Relaxed structures: Pnma GeS(001) on C2/c BiVO4(010)

2 cells of GeS(001) on 3 of BiVO4(010), with [010] along [102]; the film is strained by +3.1% and +0.4% in the plane and −1.1% along its normal. The learned potential PET-MAD placed the film on the substrate, for up to three pairs of terminations. DFT then relaxed up to 6 Å on each side of the interface, with the rest of the substrate held and the rest of the film rigid, and the same atoms of each slab alone.

The interface (24 Bi, 40 Ge, 96 O, 40 S and 24 V atoms), relaxed in r2SCAN+rVV10:
224
Lattice="5.112 5.1177 0 -10.2192 5.1177 0 0 0 60.48" pbc="T T F"
O -2.704 1.825 7.42
O -4.987 3.328 7.449
O 0.123 3.328 7.449
O -7.813 6.943 7.42
O -2.702 6.943 7.42
O -4.986 8.445 7.449
V -3.836 2.559 8.375
V 1.275 2.559 8.375
Bi -6.378 5.098 8.407
Bi -1.267 5.098 8.407
Bi 3.843 5.098 8.407
V -3.834 7.677 8.375
O 0.452 1.229 9.261
O -3 3.873 9.273
O 2.111 3.873 9.273
O -4.657 6.346 9.261
O 0.453 6.346 9.261
O -2.998 8.99 9.273
O -2.035 1.259 10.218
O -5.629 3.86 10.219
O -0.518 3.86 10.219
O -7.144 6.377 10.218
O -2.034 6.377 10.218
O -5.627 8.977 10.219
V -1.28 2.558 11.117
Bi -8.939 5.119 11.121
Bi -3.829 5.119 11.121
Bi 1.282 5.119 11.121
V -6.389 7.675 11.117
V -1.278 7.675 11.117
O -0.042 1.871 12.058
O -2.513 3.245 12.063
O 2.597 3.245 12.063
O -5.151 6.989 12.058
O -0.04 6.989 12.058
O -2.512 8.363 12.063
O -5.109 4.394 13.149
O 0.001 4.394 13.149
O -7.663 5.841 13.149
O -2.553 5.841 13.149
O 2.557 5.841 13.149
O -5.108 9.512 13.149
Bi -3.832 2.559 14.07
Bi 1.278 2.559 14.07
V -6.386 5.118 14.065
V -1.276 5.118 14.065
V 3.834 5.118 14.065
Bi -3.83 7.677 14.07
O -0.564 1.271 14.987
O -7.1 3.847 14.987
O -1.989 3.847 14.987
O 3.121 3.847 14.987
O -5.673 6.388 14.987
O -0.563 6.388 14.987
O -4.544 3.847 16.055
O 0.566 3.847 16.055
O -8.228 6.388 16.055
O -3.118 6.388 16.055
O 1.992 6.388 16.055
O -4.543 8.965 16.055
Bi -1.277 2.559 16.972
V -8.942 5.118 16.977
V -3.831 5.118 16.977
V 1.279 5.118 16.977
Bi -6.386 7.677 16.972
Bi -1.275 7.677 16.972
O 0.001 0.724 17.893
O -7.665 4.394 17.893
O -2.554 4.394 17.893
O 2.556 4.394 17.893
O -5.108 5.841 17.893
O 0.002 5.841 17.893
O -2.555 1.835 18.931
O -5.109 3.282 18.931
O 0.001 3.282 18.931
O -7.664 6.953 18.931
O -2.553 6.953 18.931
O -5.107 8.4 18.931
V -3.832 2.559 19.848
V 1.278 2.559 19.848
V -3.83 7.676 19.848
Bi -6.386 5.118 19.853
Bi -1.276 5.118 19.853
Bi 3.834 5.118 19.853
O 0.565 1.288 20.769
O -3.119 3.83 20.769
O 1.992 3.83 20.769
O -4.543 6.406 20.769
O 0.567 6.406 20.769
O -3.117 8.947 20.769
O -1.99 1.288 21.837
O -5.674 3.829 21.837
O -0.564 3.829 21.837
O -7.099 6.406 21.837
O -1.988 6.406 21.837
O -5.672 8.947 21.837
V -1.277 2.559 22.759
Bi -8.942 5.118 22.754
Bi -3.831 5.118 22.754
Bi 1.279 5.118 22.754
V -6.386 7.677 22.759
V -1.275 7.677 22.759
O 0 1.835 23.675
O -2.554 3.282 23.675
O 2.557 3.282 23.675
O -5.109 6.953 23.675
O 0.002 6.953 23.675
O -2.552 8.4 23.675
O -5.129 9.521 24.714
O -5.155 4.426 24.756
O -0.041 4.431 24.76
O -7.622 5.806 24.77
O -2.528 5.846 24.751
O 2.585 5.81 24.758
Bi -3.828 7.682 25.648
Bi -3.811 2.57 25.698
Bi 1.221 2.578 25.691
V -6.385 5.12 25.699
V -1.284 5.145 25.704
V 3.847 5.098 25.667
O -0.529 1.242 26.566
O -7.159 3.83 26.618
O 3.094 3.795 26.585
O -2.06 3.889 26.586
O -5.637 6.419 26.597
O -0.555 6.453 26.624
O -4.672 3.839 27.541
O 0.47 3.9 27.495
O -8.165 6.47 27.6
O -3.05 6.51 27.608
O 2.055 6.452 27.585
O -4.662 8.957 27.563
V -3.848 5.14 28.445
V 1.312 5.098 28.405
Bi -6.38 7.671 28.385
Bi -1.342 7.779 28.412
V -8.979 5.141 28.469
Bi -1.334 2.522 28.667
O 2.465 4.289 29.294
O -7.809 4.366 29.38
O -2.682 4.359 29.371
O -4.992 5.828 29.413
O 0.097 0.745 29.461
O 0.172 5.79 29.536
Ge -0.358 4.414 30.884
Ge -2.703 1.721 31.202
S -4.348 3.185 32.007
S -1.829 5.859 31.998
S 1.572 4.904 32.242
S -0.987 2.277 32.638
Ge -9.531 5.684 32.613
Ge -6.92 8.235 32.608
Ge -2.909 4.346 33.638
Ge -0.334 6.847 33.68
S 1.926 1.974 34.198
S 4.439 4.45 34.241
S -4.605 5.976 34.154
S -2.028 8.52 34.168
Ge 0.24 3.673 34.947
Ge 2.78 6.203 34.907
Ge -6.097 4.899 35.777
Ge -3.536 7.466 35.774
S -0.818 2.133 36.47
S -4.452 3.244 36.522
S 1.742 4.678 36.542
S -1.901 5.799 36.526
Ge -9.367 5.584 37.087
Ge -6.811 8.143 37.087
Ge -2.985 4.32 38.129
Ge -0.429 6.878 38.129
S 1.922 1.96 38.678
S 4.478 4.519 38.678
S -4.668 6.012 38.721
S -2.112 8.571 38.721
Ge 0.235 3.653 39.265
Ge 2.791 6.212 39.265
Ge -6.157 4.944 40.309
Ge -3.601 7.503 40.309
S -0.833 2.164 40.856
S -4.468 3.25 40.897
S 1.722 4.723 40.856
S -1.913 5.809 40.897
Ge -9.367 5.584 41.449
Ge -6.811 8.143 41.449
Ge -2.985 4.32 42.49
Ge -0.429 6.878 42.49
S 1.922 1.96 43.04
S 4.478 4.519 43.04
S -4.668 6.012 43.083
S -2.112 8.571 43.083
Ge 0.235 3.653 43.627
Ge 2.791 6.212 43.627
Ge -6.157 4.944 44.671
Ge -3.601 7.503 44.671
S -0.833 2.164 45.217
S 1.722 4.723 45.217
S -4.468 3.25 45.259
S -1.913 5.809 45.259
Ge -9.367 5.584 45.81
Ge -6.811 8.143 45.81
Ge -2.985 4.32 46.852
Ge -0.429 6.878 46.852
S 1.922 1.96 47.401
S 4.478 4.519 47.401
S -4.661 5.995 47.462
S -2.105 8.554 47.462
Ge 0.266 3.619 48.126
Ge 2.822 6.178 48.126
Ge -6.194 4.971 49.036
Ge -3.638 7.53 49.036
S -0.781 2.111 49.719
S 1.775 4.67 49.719
S -4.505 3.296 49.77
S -1.949 5.854 49.77
Ge -9.313 5.535 50.231
Ge -6.757 8.094 50.231
Ge -3.052 4.401 51.349
Ge -0.496 6.96 51.349
S -4.77 6.113 51.805
S -8.214 6.994 51.838
S -2.214 8.672 51.805
S -5.658 9.552 51.838
Ge -6.747 5.534 53.085
Ge -4.191 8.092 53.085

The strained slab of Pnma GeS(001) alone (40 Ge and 40 S atoms), relaxed in r2SCAN+rVV10:
80
Lattice="5.112 5.1177 0 -10.2192 5.1177 0 0 0 35.84" pbc="T T F"
Ge -2.933 1.702 6.847
Ge -0.378 4.261 6.847
S -4.413 3.18 8.043
S -1.857 5.74 8.043
S -0.982 2.308 8.151
S 1.574 4.867 8.152
Ge -9.476 5.699 8.542
Ge -6.92 8.258 8.541
Ge -2.949 4.276 9.665
Ge -0.394 6.835 9.666
S 1.872 2.009 10.132
S 4.428 4.568 10.132
S -4.637 5.96 10.153
S -2.081 8.521 10.152
Ge 0.176 3.701 10.845
Ge 2.731 6.26 10.845
Ge -6.143 4.91 11.747
Ge -3.586 7.469 11.746
S -0.846 2.165 12.415
S 1.71 4.724 12.415
S -4.49 3.259 12.482
S -1.934 5.817 12.482
Ge -9.397 5.606 13.036
Ge -6.841 8.165 13.036
Ge -3.015 4.341 14.077
Ge -0.459 6.9 14.077
S 1.892 1.982 14.627
S 4.448 4.541 14.627
S -4.698 6.033 14.67
S -2.142 8.592 14.67
Ge 0.205 3.675 15.214
Ge 2.761 6.234 15.214
Ge -6.187 4.965 16.258
Ge -3.631 7.524 16.258
S -0.863 2.186 16.804
S -4.498 3.272 16.846
S 1.693 4.744 16.804
S -1.942 5.83 16.846
Ge -9.397 5.606 17.398
Ge -6.841 8.165 17.398
Ge -3.015 4.341 18.439
Ge -0.459 6.9 18.439
S 1.892 1.982 18.989
S 4.448 4.541 18.989
S -4.698 6.033 19.032
S -2.142 8.592 19.032
Ge 0.205 3.675 19.576
Ge 2.761 6.234 19.576
Ge -6.187 4.965 20.62
Ge -3.631 7.524 20.62
S -0.863 2.186 21.166
S -4.498 3.272 21.208
S 1.693 4.744 21.166
S -1.942 5.83 21.208
Ge -9.397 5.606 21.759
Ge -6.841 8.165 21.759
Ge -3.015 4.341 22.801
Ge -0.459 6.9 22.801
S 1.892 1.982 23.35
S 4.448 4.541 23.35
S -4.691 6.017 23.411
S -2.135 8.576 23.411
Ge 0.237 3.641 24.075
Ge 2.793 6.2 24.075
Ge -6.224 4.993 24.985
Ge -3.668 7.552 24.985
S -0.811 2.133 25.668
S -4.535 3.317 25.719
S 1.745 4.691 25.668
S -1.978 5.876 25.719
Ge -9.343 5.557 26.18
Ge -6.787 8.116 26.18
Ge -3.082 4.423 27.298
Ge -0.526 6.981 27.298
S -4.8 6.134 27.754
S -8.244 7.015 27.787
S -2.244 8.693 27.754
S -5.688 9.574 27.787
Ge -6.777 5.555 29.034
Ge -4.221 8.114 29.034

The interface (24 Bi, 40 Ge, 96 O, 40 S and 24 V atoms), relaxed in r2SCAN+rVV10:
224
Lattice="5.112 5.1177 0 -10.2192 5.1177 0 0 0 60.48" pbc="T T F"
O -4.593 3.979 7.303
O 0.517 3.979 7.303
O -8.202 6.263 7.299
O -3.092 6.263 7.299
O 2.019 6.263 7.299
O -4.592 9.097 7.303
V -8.943 5.119 8.241
V -3.833 5.119 8.241
V 1.277 5.119 8.241
Bi -1.269 2.562 8.274
Bi -6.378 7.68 8.274
Bi -1.268 7.68 8.274
O -0.035 0.831 9.146
O -7.614 4.291 9.127
O -2.504 4.291 9.127
O 2.606 4.291 9.127
O -5.144 5.949 9.146
O -0.033 5.949 9.146
O -2.525 1.801 10.086
O -5.131 3.322 10.079
O -0.02 3.321 10.079
O -7.634 6.919 10.086
O -2.524 6.919 10.086
O -5.129 8.439 10.079
V -3.831 2.558 10.982
V 1.279 2.558 10.982
Bi -6.384 5.117 10.984
Bi -1.274 5.117 10.984
Bi 3.837 5.117 10.984
V -3.83 7.675 10.982
O 0.594 1.327 11.927
O -3.151 3.794 11.922
O 1.96 3.794 11.922
O -4.515 6.445 11.927
O 0.595 6.445 11.927
O -3.149 8.912 11.922
O -1.99 1.288 13.029
O -5.674 3.829 13.029
O -0.564 3.829 13.029
O -7.099 6.406 13.029
O -1.988 6.406 13.029
O -5.672 8.947 13.029
Bi -8.942 5.118 13.946
Bi -3.831 5.118 13.946
Bi 1.279 5.118 13.946
V -1.277 2.559 13.951
V -6.386 7.677 13.951
V -1.275 7.677 13.951
O 0 1.835 14.867
O -2.554 3.282 14.867
O 2.557 3.282 14.867
O -5.109 6.953 14.867
O 0.002 6.953 14.867
O -2.552 8.4 14.867
O -5.109 4.394 15.906
O 0.001 4.394 15.906
O -7.663 5.841 15.906
O -2.553 5.841 15.906
O 2.557 5.841 15.906
O -5.108 9.512 15.906
Bi -3.832 2.559 16.827
Bi 1.278 2.559 16.827
V -6.386 5.118 16.822
V -1.276 5.118 16.822
V 3.834 5.118 16.822
Bi -3.83 7.677 16.827
O -0.564 1.271 17.744
O -7.1 3.847 17.744
O -1.989 3.847 17.744
O 3.121 3.847 17.744
O -5.673 6.388 17.744
O -0.563 6.388 17.744
O -4.544 3.847 18.812
O 0.566 3.847 18.812
O -8.228 6.388 18.812
O -3.118 6.388 18.812
O 1.992 6.388 18.812
O -4.543 8.965 18.812
Bi -1.277 2.559 19.728
V -8.942 5.118 19.733
V -3.831 5.118 19.733
V 1.279 5.118 19.733
Bi -6.386 7.677 19.728
Bi -1.275 7.677 19.728
O 0.001 0.724 20.649
O -7.665 4.394 20.649
O -2.554 4.394 20.649
O 2.556 4.394 20.649
O -5.108 5.841 20.649
O 0.002 5.841 20.649
O -2.555 1.835 21.688
O -5.109 3.282 21.688
O 0.001 3.282 21.688
O -7.664 6.953 21.688
O -2.553 6.953 21.688
O -5.107 8.4 21.688
V -3.832 2.559 22.604
V 1.278 2.559 22.604
Bi -6.386 5.118 22.609
Bi -1.276 5.118 22.609
Bi 3.834 5.118 22.609
V -3.83 7.676 22.604
O 0.565 1.288 23.526
O -3.119 3.83 23.526
O 1.992 3.83 23.526
O -4.543 6.406 23.526
O 0.567 6.406 23.526
O -3.117 8.947 23.526
O -0.579 3.807 24.637
O -7.075 6.44 24.611
O -1.965 6.436 24.637
O -5.684 8.919 24.606
O -1.946 1.333 24.659
O -5.718 3.792 24.657
Bi -8.925 5.12 25.546
V -6.375 7.68 25.545
V -1.261 2.577 25.593
Bi -3.879 5.098 25.588
Bi 1.297 5.123 25.552
V -1.285 7.656 25.591
O 2.561 3.331 26.447
O 0.043 1.8 26.487
O -2.576 3.303 26.492
O -5.092 6.918 26.452
O 0.024 6.905 26.474
O -2.604 8.413 26.489
O 0.003 4.267 27.378
O -7.725 5.926 27.416
O -2.585 5.943 27.415
O -5.036 9.406 27.401
O -5.092 4.317 27.459
O 2.541 5.908 27.503
Bi -3.812 2.52 28.331
Bi 1.287 2.564 28.276
V -6.452 5.074 28.345
V -1.294 5.092 28.283
V 3.939 5.149 28.342
Bi -3.805 7.7 28.29
O -0.298 1.194 29.216
O -7.263 3.873 29.226
O -2.07 3.948 29.25
O -0.519 6.206 29.243
O -5.8 6.191 29.346
O 3.332 4.028 29.372
Ge -2.67 1.405 31.136
Ge -0.016 3.969 31.096
S -4.146 2.953 32.201
S -1.548 5.456 32.163
S -0.74 2.051 32.379
S 1.872 4.644 32.496
Ge -9.202 5.436 32.639
Ge -6.619 8.027 32.642
Ge -2.645 4.017 33.813
Ge -0.116 6.583 33.809
S -8.037 6.838 34.231
S -4.324 5.712 34.285
S -1.796 8.261 34.283
S -5.451 9.406 34.273
Ge 0.5 3.41 34.991
Ge 3.063 5.978 34.986
Ge -5.833 4.648 35.873
Ge -3.286 7.209 35.893
S 2.029 4.443 36.55
S -0.52 1.887 36.57
S -4.183 2.994 36.617
S -1.627 5.555 36.621
Ge -9.081 5.333 37.169
Ge -6.525 7.892 37.169
Ge -2.699 4.069 38.211
Ge -0.143 6.628 38.211
S -4.381 5.761 38.804
S -8.011 6.827 38.761
S -1.825 8.32 38.804
S -5.455 9.386 38.761
Ge 0.521 3.402 39.348
Ge 3.077 5.961 39.348
Ge -5.87 4.693 40.392
Ge -3.314 7.252 40.392
S -0.547 1.913 40.938
S 2.009 4.472 40.938
S -4.182 2.999 40.98
S -1.626 5.558 40.98
Ge -9.081 5.333 41.531
Ge -6.525 7.892 41.531
Ge -2.699 4.069 42.573
Ge -0.143 6.628 42.573
S -8.011 6.827 43.122
S -5.455 9.386 43.122
S -4.381 5.761 43.166
S -1.825 8.32 43.166
Ge 0.521 3.402 43.71
Ge 3.077 5.961 43.71
Ge -5.87 4.693 44.754
Ge -3.314 7.252 44.754
S -0.547 1.913 45.3
S -4.182 2.999 45.341
S 2.009 4.472 45.3
S -1.626 5.558 45.341
Ge -9.081 5.333 45.893
Ge -6.525 7.892 45.893
Ge -2.699 4.069 46.934
Ge -0.143 6.628 46.934
S -4.374 5.744 47.545
S -8.011 6.827 47.484
S -1.818 8.303 47.545
S -5.455 9.386 47.484
Ge 0.553 3.368 48.209
Ge 3.109 5.927 48.209
Ge -5.907 4.721 49.119
Ge -3.351 7.279 49.119
S -0.495 1.86 49.802
S 2.061 4.419 49.802
S -4.218 3.045 49.853
S -1.662 5.603 49.853
Ge -9.027 5.284 50.313
Ge -6.471 7.843 50.313
Ge -2.766 4.15 51.431
Ge -0.21 6.709 51.431
S -4.484 5.862 51.887
S -7.928 6.743 51.92
S -1.928 8.421 51.887
S -5.372 9.301 51.92
Ge -6.46 5.283 53.167
Ge -3.904 7.841 53.167
